Relaxed structures: Fm-3m Cu(111) on Pm-3m YAg(111)

4 cells of Cu(111) on 1 of YAg(111), with [01-1] along [10-1]; the film is strained by +1.1% and +1.1% in the plane and −0.7% along its normal. The learned potential PET-MAD placed the film on the substrate, for up to three pairs of terminations. DFT then relaxed up to 6 Å on each side of the interface, with the rest of the substrate held and the rest of the film rigid, and the same atoms of each slab alone.

The interface (Ag6Cu24Y6), relaxed in r2SCAN+rVV10:
36
Lattice="5.1053 0 0 -2.5527 4.4213 0 0 0 38.4" pbc="T T F"
Y 5.094 0.003 7.636
Ag -0.011 2.949 8.665
Y 2.546 1.473 9.62
Ag 5.099 0.002 10.607
Y 0.001 2.947 11.7
Ag 2.553 1.474 12.758
Y 0 0 13.801
Ag -0.021 2.962 14.817
Y 2.531 1.489 15.776
Ag 5.098 0.01 17.046
Y -0.021 2.967 18.124
Ag 2.537 1.492 18.632
Cu 0.008 0.009 20.407
Cu -1.246 2.229 20.724
Cu 1.264 2.231 20.738
Cu 0.011 4.405 20.725
Cu 1.284 0.726 22.695
Cu 3.874 0.725 22.689
Cu 0.022 2.949 22.744
Cu 2.578 2.968 22.695
Cu 0.042 1.461 24.748
Cu 2.595 1.464 24.729
Cu -1.24 3.678 24.748
Cu 1.321 3.677 24.748
Cu -1.223 2.195 26.777
Cu 1.329 2.195 26.777
Cu -2.5 4.406 26.777
Cu 0.053 4.406 26.777
Cu 1.333 0.713 28.795
Cu 3.886 0.713 28.795
Cu 0.057 2.924 28.795
Cu 2.61 2.924 28.795
Cu 0.057 1.451 30.805
Cu 2.61 1.451 30.805
Cu -1.219 3.662 30.805
Cu 1.333 3.662 30.805

The strained slab of Fm-3m Cu(111) alone (Cu24), relaxed in r2SCAN+rVV10:
24
Lattice="5.1053 0 0 -2.5527 4.4213 0 0 0 24" pbc="T T F"
Cu -0.004 0.019 6.937
Cu 2.549 0.019 6.937
Cu -1.28 2.23 6.937
Cu 1.273 2.23 6.937
Cu 1.273 0.757 8.947
Cu 3.826 0.757 8.947
Cu -0.003 2.967 8.947
Cu 2.549 2.967 8.947
Cu 0.014 1.485 10.977
Cu 2.567 1.485 10.977
Cu -1.262 3.695 10.977
Cu 1.291 3.695 10.977
Cu 0.022 0.008 13.007
Cu 2.575 0.008 13.007
Cu -1.254 2.219 13.007
Cu 1.298 2.219 13.007
Cu 1.303 0.737 15.025
Cu 3.855 0.737 15.025
Cu 0.026 2.948 15.025
Cu 2.579 2.948 15.025
Cu 0.026 1.475 17.035
Cu 2.579 1.475 17.035
Cu -1.25 3.686 17.035
Cu 1.302 3.686 17.035

The interface (Ag6Cu24Y6), relaxed in r2SCAN+rVV10:
36
Lattice="5.1053 0 0 -2.5527 4.4213 0 0 0 38.4" pbc="T T F"
Ag 0.001 2.954 7.699
Y 2.552 1.475 8.418
Ag 5.102 0 9.459
Y -0.002 2.948 10.544
Ag 2.548 1.476 11.485
Y 0 0 12.58
Ag 0 2.948 13.622
Y 2.563 1.47 14.715
Ag 0.004 0 15.546
Y 0.003 2.952 16.721
Ag 2.537 1.494 17.944
Y 5.086 0.021 18.547
Cu 1.261 2.239 20.343
Cu 2.544 0.028 20.396
Cu -1.287 2.235 20.389
Cu -0.008 0.029 20.991
Cu 0.014 2.954 22.484
Cu 1.343 0.776 22.697
Cu 3.784 0.778 22.713
Cu 2.564 2.895 22.691
Cu 0.025 1.486 24.678
Cu 2.574 1.478 24.74
Cu -1.24 3.679 24.672
Cu 1.292 3.68 24.677
Cu -1.244 2.208 26.728
Cu 1.309 2.208 26.728
Cu -2.52 4.419 26.728
Cu 0.033 4.419 26.728
Cu 1.313 0.726 28.746
Cu 3.866 0.726 28.746
Cu 0.036 2.937 28.746
Cu 2.589 2.937 28.746
Cu 0.036 1.464 30.756
Cu 2.589 1.464 30.756
Cu -1.24 3.675 30.756
Cu 1.313 3.675 30.756
